Relaxed structures from a DFT study of one Rh atom on free-standing monolayer 1H-MoSe2 with a vacancy of one Mo and three of its Se neighbours (cut from the upper face)

They can include metastable forms and reference structures, such as a clean host or a free molecule. Learned potentials proposed many of the starting structures, and made any amorphous part.

A slab (Mo26RhSe51, net moment 3 μB), relaxed in r2SCAN+rVV10:
78
Lattice="14.8664 8.5831 0 -14.8664 8.5831 0 0 0 17" pbc="T T F"
Se -0.021 13.322 6.746
Se -9.954 7.648 6.825
Se 9.911 7.648 6.825
Se -13.313 7.703 6.778
Se 13.268 7.704 6.778
Se -3.316 13.322 6.792
Se 3.273 13.322 6.793
Se -3.23 1.906 6.875
Se 3.187 1.905 6.875
Se -4.953 4.744 6.901
Se -1.624 4.676 6.942
Se 1.581 4.676 6.941
Se 4.909 4.744 6.901
Se 8.229 4.752 6.864
Se -6.625 7.614 6.89
Se -3.304 7.593 6.923
Se 3.261 7.594 6.923
Se 6.582 7.614 6.89
Se -8.302 10.477 6.88
Se -4.97 10.463 6.885
Se -1.654 10.463 6.9
Se 1.611 10.463 6.901
Se 4.927 10.464 6.885
Se 8.259 10.478 6.88
Se 6.594 13.335 6.865
Se -0.022 7.569 6.95
Mo -1.645 14.367 8.347
Mo 1.601 14.368 8.348
Mo -11.67 8.532 8.434
Mo 11.626 8.533 8.435
Mo -6.63 5.7 8.539
Mo 6.587 5.701 8.539
Mo -8.311 8.567 8.526
Mo 8.267 8.567 8.526
Mo -9.965 11.404 8.54
Mo -6.63 11.429 8.528
Mo 6.586 11.429 8.529
Mo 9.921 11.404 8.54
Mo -3.307 11.454 8.518
Mo -0.022 11.495 8.529
Mo 3.264 11.454 8.519
Mo -4.939 14.313 8.476
Mo 4.895 14.313 8.476
Rh -0.023 16.926 8.468
Mo -1.626 2.772 8.606
Mo 1.583 2.772 8.605
Mo -0.021 5.645 8.614
Mo -3.306 5.674 8.574
Mo 3.263 5.674 8.574
Mo -4.975 8.564 8.556
Mo -1.667 8.568 8.582
Mo 1.624 8.568 8.583
Mo 4.932 8.565 8.556
Se -0.022 1.551 10.086
Se -10.045 7.608 10.14
Se 10.001 7.609 10.14
Se -3.232 13.452 10.099
Se 3.189 13.452 10.1
Se -0.022 13.61 10.096
Se -4.982 4.724 10.205
Se 4.939 4.724 10.205
Se -6.657 7.613 10.194
Se -3.33 7.605 10.226
Se -0.022 7.6 10.245
Se 3.287 7.605 10.226
Se 6.614 7.612 10.194
Se -11.633 10.361 10.195
Se 11.589 10.362 10.195
Se -8.292 10.469 10.187
Se -4.962 10.503 10.188
Se -1.661 10.534 10.2
Se 1.618 10.534 10.2
Se 4.919 10.503 10.189
Se 8.248 10.469 10.187
Se -6.582 13.354 10.163
Se 6.539 13.354 10.163
Se -1.685 4.663 10.254
Se 1.642 4.663 10.254

A slab (Mo26RhSe51, net moment 3 μB), relaxed in r2SCAN+rVV10:
78
Lattice="14.8664 8.5831 0 -14.8664 8.5831 0 0 0 17" pbc="T T F"
Se -13.259 7.717 6.827
Se -9.906 7.653 6.822
Se 9.904 7.653 6.822
Se 13.258 7.718 6.827
Se -3.321 13.306 6.778
Se -0.001 13.319 6.754
Se 3.319 13.306 6.778
Se -3.235 1.922 6.865
Se 3.233 1.922 6.865
Se -1.614 4.704 6.923
Se 1.612 4.704 6.923
Se -4.937 4.752 6.904
Se 4.935 4.752 6.904
Se -6.598 7.619 6.896
Se -3.285 7.605 6.926
Se 3.284 7.605 6.926
Se 6.596 7.619 6.896
Se -8.274 10.484 6.887
Se -4.952 10.463 6.891
Se -1.634 10.465 6.905
Se 1.632 10.465 6.905
Se 4.95 10.463 6.891
Se 8.272 10.484 6.887
Se -6.623 13.338 6.871
Se 6.621 13.338 6.871
Se -0.001 7.582 6.95
Mo -1.68 14.358 8.347
Mo 1.678 14.358 8.347
Mo -11.599 8.543 8.429
Mo 11.597 8.543 8.43
Mo -6.607 5.709 8.547
Mo 6.605 5.708 8.547
Mo -8.278 8.568 8.534
Mo 8.276 8.568 8.534
Mo -9.934 11.413 8.545
Mo -6.607 11.433 8.536
Mo 6.605 11.433 8.536
Mo 9.932 11.413 8.545
Mo -3.289 11.456 8.523
Mo -0.001 11.496 8.53
Mo 3.287 11.456 8.523
Mo -4.92 14.313 8.478
Mo 4.918 14.313 8.478
Mo -1.643 2.8 8.581
Mo 1.641 2.8 8.581
Mo -3.285 5.686 8.572
Mo -0.001 5.651 8.602
Mo 3.283 5.686 8.572
Mo -4.953 8.568 8.565
Mo -1.647 8.574 8.587
Mo 1.645 8.574 8.587
Mo 4.951 8.568 8.565
Rh 0 16.563 8.577
Se -0.001 1.464 9.879
Se -3.229 13.445 10.112
Se 3.227 13.445 10.112
Se -0.001 13.647 10.071
Se -4.958 4.731 10.208
Se -1.664 4.666 10.246
Se 1.662 4.666 10.246
Se 4.956 4.731 10.208
Se -10.007 7.605 10.153
Se -6.632 7.616 10.206
Se -3.306 7.608 10.232
Se -0.001 7.599 10.243
Se 3.304 7.608 10.232
Se 6.63 7.616 10.206
Se 10.005 7.605 10.153
Se -11.602 10.364 10.197
Se 11.6 10.364 10.197
Se -8.267 10.474 10.195
Se -4.94 10.505 10.196
Se -1.639 10.54 10.205
Se 1.637 10.54 10.205
Se 4.938 10.505 10.196
Se 8.265 10.474 10.195
Se -6.564 13.359 10.168
Se 6.562 13.359 10.168

A slab (Mo26RhSe51, net moment 3 μB), relaxed in r2SCAN+rVV10:
78
Lattice="14.8664 8.5831 0 -14.8664 8.5831 0 0 0 17" pbc="T T F"
Se -9.928 7.672 6.81
Se 9.927 7.672 6.809
Se -13.312 7.767 6.841
Se 13.307 7.764 6.838
Se -0.001 13.34 6.754
Se -3.281 13.355 6.791
Se 3.278 13.357 6.793
Se -3.21 1.938 6.869
Se 3.209 1.938 6.869
Se -1.598 4.684 6.94
Se 1.597 4.684 6.94
Se -8.261 4.781 6.858
Se -4.935 4.773 6.884
Se 4.933 4.774 6.883
Se 8.259 4.781 6.856
Se -6.606 7.641 6.875
Se -3.284 7.614 6.903
Se -0.001 7.588 6.931
Se 3.282 7.615 6.902
Se 6.604 7.642 6.875
Se -8.285 10.505 6.868
Se -4.949 10.491 6.866
Se -1.636 10.483 6.884
Se 1.635 10.484 6.885
Se 4.947 10.492 6.868
Se 8.283 10.506 6.87
Rh -0.005 0.361 8.246
Mo -11.6 8.573 8.436
Mo 11.6 8.571 8.436
Mo -1.615 14.355 8.364
Mo 1.611 14.356 8.366
Mo -4.924 2.86 8.532
Mo 4.923 2.861 8.53
Mo -6.61 5.729 8.526
Mo 6.608 5.729 8.525
Mo -9.958 5.759 8.474
Mo 9.956 5.758 8.472
Mo -8.289 8.59 8.515
Mo -4.953 8.591 8.537
Mo 4.951 8.592 8.537
Mo 8.287 8.59 8.515
Mo -6.606 11.453 8.514
Mo -3.292 11.477 8.508
Mo -0.001 11.501 8.519
Mo 3.29 11.479 8.51
Mo 6.604 11.454 8.516
Mo -1.574 2.791 8.615
Mo 1.575 2.792 8.615
Mo -3.292 5.7 8.562
Mo -0.001 5.675 8.603
Mo 3.291 5.701 8.561
Mo -1.647 8.586 8.563
Mo 1.645 8.587 8.563
Se 8.304 4.795 10.15
Se -10.001 7.634 10.147
Se 9.999 7.632 10.145
Se -3.22 13.454 10.106
Se 3.217 13.456 10.107
Se -0.002 13.57 10.105
Se 0 1.715 10.215
Se -1.668 4.708 10.246
Se 1.668 4.709 10.246
Se -8.306 4.795 10.151
Se -4.964 4.758 10.196
Se 4.964 4.759 10.195
Se -6.631 7.641 10.179
Se -3.311 7.631 10.208
Se -0.001 7.628 10.231
Se 3.309 7.631 10.208
Se 6.629 7.641 10.178
Se -11.603 10.407 10.186
Se 11.604 10.405 10.186
Se -8.269 10.498 10.172
Se -4.944 10.523 10.175
Se -1.646 10.544 10.183
Se 1.643 10.544 10.183
Se 4.942 10.524 10.176
Se 8.268 10.497 10.172

A slab (Mo26RhSe51, net moment 3 μB), relaxed in r2SCAN+rVV10:
78
Lattice="14.8664 8.5831 0 -14.8664 8.5831 0 0 0 17" pbc="T T F"
Se 3.194 1.903 6.803
Se -4.902 4.698 6.795
Se 1.602 4.664 6.847
Se 4.957 4.737 6.805
Se -6.607 7.607 6.768
Se -3.281 7.574 6.804
Se 0.003 7.554 6.832
Se 3.299 7.582 6.794
Se 6.646 7.602 6.804
Se -9.975 7.656 6.755
Se 8.327 10.444 6.795
Se -8.272 10.476 6.792
Se -4.937 10.483 6.794
Se -1.644 10.47 6.805
Se 1.638 10.474 6.792
Se 4.955 10.466 6.768
Se 6.6 13.333 6.757
Se -6.561 13.352 6.832
Se -3.258 13.412 6.847
Se -0.072 13.414 6.803
Se 3.228 13.359 6.755
Se -1.59 4.623 6.887
Se 10.048 7.614 6.887
Se 11.835 10.31 6.93
Se 1.289 16.399 7.119
Mo -6.599 5.688 8.414
Mo -8.281 8.55 8.428
Mo -11.602 8.572 8.419
Mo -4.952 8.554 8.436
Mo 4.963 8.56 8.436
Rh 14.364 8.85 8.422
Mo 3.301 11.445 8.428
Mo 6.621 11.419 8.414
Mo 1.622 14.31 8.419
Mo 4.913 14.307 8.398
Mo -3.282 5.669 8.477
Mo 0.007 5.653 8.521
Mo 3.3 5.68 8.466
Mo 6.617 5.695 8.464
Mo -1.644 8.553 8.464
Mo 1.659 8.557 8.453
Mo 8.296 8.556 8.477
Mo -9.93 11.407 8.455
Mo -6.601 11.416 8.453
Mo -3.289 11.434 8.466
Mo 0.002 11.444 8.455
Mo 9.975 11.384 8.47
Mo -4.912 14.298 8.521
Mo 1.619 2.817 8.57
Mo -1.651 14.321 8.57
Mo -1.573 2.825 8.652
Mo 11.613 8.498 8.652
Se -4.967 4.73 10.095
Se 4.961 4.726 10.113
Se -9.968 7.594 10.077
Se -6.619 7.591 10.075
Se -3.311 7.605 10.109
Se 0.014 7.615 10.129
Se 3.318 7.61 10.104
Se 6.604 7.613 10.109
Se -11.566 10.389 10.135
Se -8.264 10.448 10.096
Se -4.952 10.453 10.104
Se -1.632 10.472 10.113
Se 1.666 10.481 10.096
Se 4.963 10.485 10.075
Se 8.266 10.485 10.095
Se -6.608 13.312 10.129
Se 6.585 13.341 10.05
Se 0.066 13.37 10.135
Se 3.286 13.384 10.077
Se 0.073 1.791 10.172
Se 1.694 4.728 10.178
Se -1.664 4.771 10.222
Se 9.883 7.604 10.222
Se 11.554 10.472 10.245
Se -3.268 13.3 10.178
Se -1.535 16.173 10.172

A slab (Mo26RhSe51, net moment 1 μB), relaxed in r2SCAN+rVV10:
78
Lattice="14.8664 8.5831 0 -14.8664 8.5831 0 0 0 17" pbc="T T F"
Se -9.929 7.662 6.811
Se 9.927 7.663 6.81
Se -13.311 7.756 6.84
Se 13.309 7.756 6.839
Se -3.28 13.346 6.791
Se -0.001 13.33 6.754
Se 3.278 13.345 6.791
Se -3.21 1.928 6.869
Se 3.208 1.928 6.869
Se -1.599 4.674 6.941
Se 1.597 4.674 6.941
Se -8.261 4.771 6.857
Se -4.935 4.764 6.884
Se 4.933 4.763 6.884
Se 8.259 4.771 6.857
Se -6.607 7.632 6.876
Se -3.284 7.604 6.903
Se -0.001 7.577 6.931
Se 3.282 7.604 6.903
Se 6.604 7.632 6.875
Se -8.285 10.496 6.87
Se -4.949 10.481 6.867
Se -1.637 10.473 6.885
Se 1.635 10.473 6.885
Se 4.947 10.481 6.867
Se 8.283 10.496 6.87
Rh -0.002 0.351 8.247
Mo -11.601 8.563 8.437
Mo 11.6 8.563 8.437
Mo -1.614 14.345 8.364
Mo 1.612 14.345 8.364
Mo -4.924 2.851 8.532
Mo 4.922 2.851 8.532
Mo -9.958 5.749 8.473
Mo -6.61 5.719 8.526
Mo 6.608 5.719 8.526
Mo 9.956 5.749 8.473
Mo -8.289 8.58 8.515
Mo -4.953 8.582 8.538
Mo 4.951 8.582 8.538
Mo 8.287 8.58 8.515
Mo -6.606 11.444 8.515
Mo 6.604 11.444 8.515
Mo -3.292 11.468 8.509
Mo -0.001 11.491 8.518
Mo 3.29 11.468 8.509
Mo -1.576 2.781 8.615
Mo 1.574 2.781 8.616
Mo -3.292 5.691 8.562
Mo -0.001 5.664 8.603
Mo 3.29 5.691 8.562
Mo -1.647 8.576 8.563
Mo 1.645 8.576 8.563
Se -10.001 7.623 10.146
Se 10 7.623 10.146
Se -3.219 13.445 10.105
Se 3.217 13.445 10.106
Se -0.001 13.56 10.105
Se -0.001 1.704 10.215
Se -4.965 4.749 10.196
Se -1.669 4.699 10.246
Se 1.667 4.699 10.246
Se 4.963 4.749 10.196
Se -6.632 7.631 10.179
Se -3.311 7.622 10.208
Se -0.001 7.618 10.231
Se 3.309 7.621 10.208
Se 6.63 7.631 10.179
Se -11.604 10.396 10.187
Se 11.602 10.397 10.187
Se -8.269 10.488 10.173
Se -4.943 10.514 10.175
Se -1.646 10.534 10.183
Se 1.643 10.534 10.183
Se 4.941 10.514 10.175
Se 8.267 10.488 10.172
Se -6.562 13.369 10.151
Se 6.56 13.368 10.151

A slab (Mo26RhSe51, net moment 3 μB), relaxed in r2SCAN+rVV10:
78
Lattice="14.8664 8.5831 0 -14.8664 8.5831 0 0 0 17" pbc="T T F"
Se 0.017 1.925 6.741
Se -1.659 16.189 6.74
Se -3.33 1.923 6.776
Se -1.678 4.819 6.805
Se 1.685 4.806 6.813
Se 9.854 7.627 6.806
Se -11.522 10.499 6.797
Se -3.32 13.304 6.812
Se 0.014 13.313 6.797
Se -8.246 4.761 6.948
Se -4.959 4.755 6.935
Se 4.965 4.759 6.918
Se -9.885 7.628 6.87
Se -3.31 7.639 6.934
Se 3.315 7.642 6.935
Se 6.597 7.63 6.934
Se 0.007 7.655 6.909
Se -8.258 10.479 6.934
Se -4.961 10.474 6.935
Se -1.639 10.488 6.918
Se 1.662 10.495 6.934
Se 8.269 10.5 6.935
Se -6.626 13.332 6.909
Se 3.318 13.329 6.869
Se -6.599 7.618 6.952
Se 4.969 10.489 6.952
Se -13.391 7.732 7.076
Rh -0.399 0.23 8.371
Mo 1.623 2.849 8.359
Mo -1.583 2.854 8.356
Mo 11.604 8.528 8.355
Mo -11.565 8.594 8.434
Mo -1.656 14.336 8.359
Mo 1.643 14.302 8.433
Mo 0.001 5.686 8.501
Mo -4.923 14.322 8.501
Mo -4.891 2.824 8.56
Mo 4.922 2.842 8.558
Mo -9.942 5.74 8.563
Mo -6.595 5.711 8.607
Mo -3.285 5.702 8.561
Mo 3.295 5.702 8.556
Mo 6.609 5.715 8.581
Mo -8.273 8.572 8.591
Mo -4.951 8.581 8.606
Mo -1.645 8.585 8.581
Mo 1.655 8.585 8.587
Mo 4.96 8.58 8.606
Mo 8.286 8.577 8.561
Mo -6.608 11.441 8.587
Mo 6.623 11.439 8.607
Mo -3.291 11.462 8.556
Mo 0 11.482 8.558
Mo 3.306 11.462 8.591
Se -3.024 1.746 10.095
Se 3.116 1.831 10.14
Se -1.59 4.642 10.134
Se 1.596 4.645 10.14
Se 10.052 7.639 10.133
Se -3.224 13.462 10.139
Se -0.027 13.552 10.14
Se -4.906 4.721 10.236
Se 4.935 4.742 10.226
Se -8.283 4.782 10.243
Se -3.282 7.603 10.242
Se 0.002 7.576 10.208
Se 3.292 7.597 10.242
Se 6.641 7.624 10.242
Se -10.015 7.651 10.197
Se -8.293 10.49 10.236
Se -4.934 10.516 10.242
Se -1.639 10.521 10.225
Se 1.635 10.52 10.236
Se 8.325 10.471 10.236
Se -6.56 13.376 10.208
Se 3.233 13.431 10.197
Se -6.615 7.627 10.26
Se 4.954 10.498 10.26

A slab (Mo26Se51), relaxed in r2SCAN+rVV10:
77
Lattice="14.8664 8.5831 0 -14.8664 8.5831 0 0 0 17" pbc="T T F"
Se 3.254 1.904 6.777
Se -4.926 4.715 6.797
Se 1.638 4.718 6.805
Se 4.976 4.745 6.793
Se -6.61 7.603 6.769
Se -3.291 7.58 6.788
Se 0.004 7.555 6.816
Se 3.313 7.601 6.778
Se 6.636 7.608 6.788
Se -9.968 7.659 6.772
Se -1.642 10.449 6.792
Se -8.25 10.472 6.788
Se -4.946 10.462 6.778
Se 1.652 10.456 6.788
Se 4.957 10.471 6.769
Se 8.301 10.457 6.797
Se 6.585 13.341 6.77
Se -6.561 13.351 6.816
Se -3.287 13.354 6.805
Se -0.042 13.361 6.777
Se 3.229 13.351 6.772
Se -1.622 4.652 6.86
Se 10.006 7.626 6.86
Se 11.756 10.356 6.88
Se 1.198 16.452 7.519
Mo -6.61 5.696 8.423
Mo 3.314 5.704 8.443
Mo -4.954 8.549 8.433
Mo 1.665 8.547 8.444
Mo -11.565 8.605 8.434
Mo -8.262 8.554 8.437
Mo 4.966 8.564 8.433
Mo -9.902 11.415 8.446
Mo -6.59 11.416 8.444
Mo -3.302 11.409 8.443
Mo 0.009 11.416 8.446
Mo 3.307 11.426 8.437
Mo 6.609 11.425 8.423
Mo 1.612 14.261 8.434
Mo 4.905 14.311 8.418
Mo 1.725 2.879 8.511
Mo 0.013 5.647 8.49
Mo -3.292 5.691 8.463
Mo 6.625 5.706 8.452
Mo -1.649 8.541 8.452
Mo 8.272 8.553 8.463
Mo 9.954 11.396 8.463
Mo -1.651 14.198 8.511
Mo -4.904 14.296 8.49
Mo -1.66 2.861 8.626
Mo 11.539 8.555 8.627
Se 0.076 1.648 9.743
Se -1.409 16.241 9.743
Se -4.972 4.739 10.094
Se 4.973 4.742 10.098
Se -9.95 7.606 10.089
Se -6.612 7.595 10.086
Se -3.311 7.607 10.108
Se 0.013 7.597 10.11
Se 3.322 7.611 10.099
Se 6.603 7.612 10.108
Se -11.532 10.429 10.141
Se -4.951 10.449 10.099
Se -8.245 10.461 10.096
Se -1.641 10.453 10.098
Se 1.665 10.458 10.096
Se 4.963 10.477 10.086
Se 8.257 10.485 10.094
Se -6.593 13.322 10.11
Se 0.049 13.321 10.141
Se 6.579 13.345 10.064
Se 3.284 13.362 10.089
Se 1.707 4.738 10.153
Se -1.668 4.771 10.197
Se 9.88 7.607 10.197
Se 11.542 10.479 10.231
Se -3.27 13.284 10.153
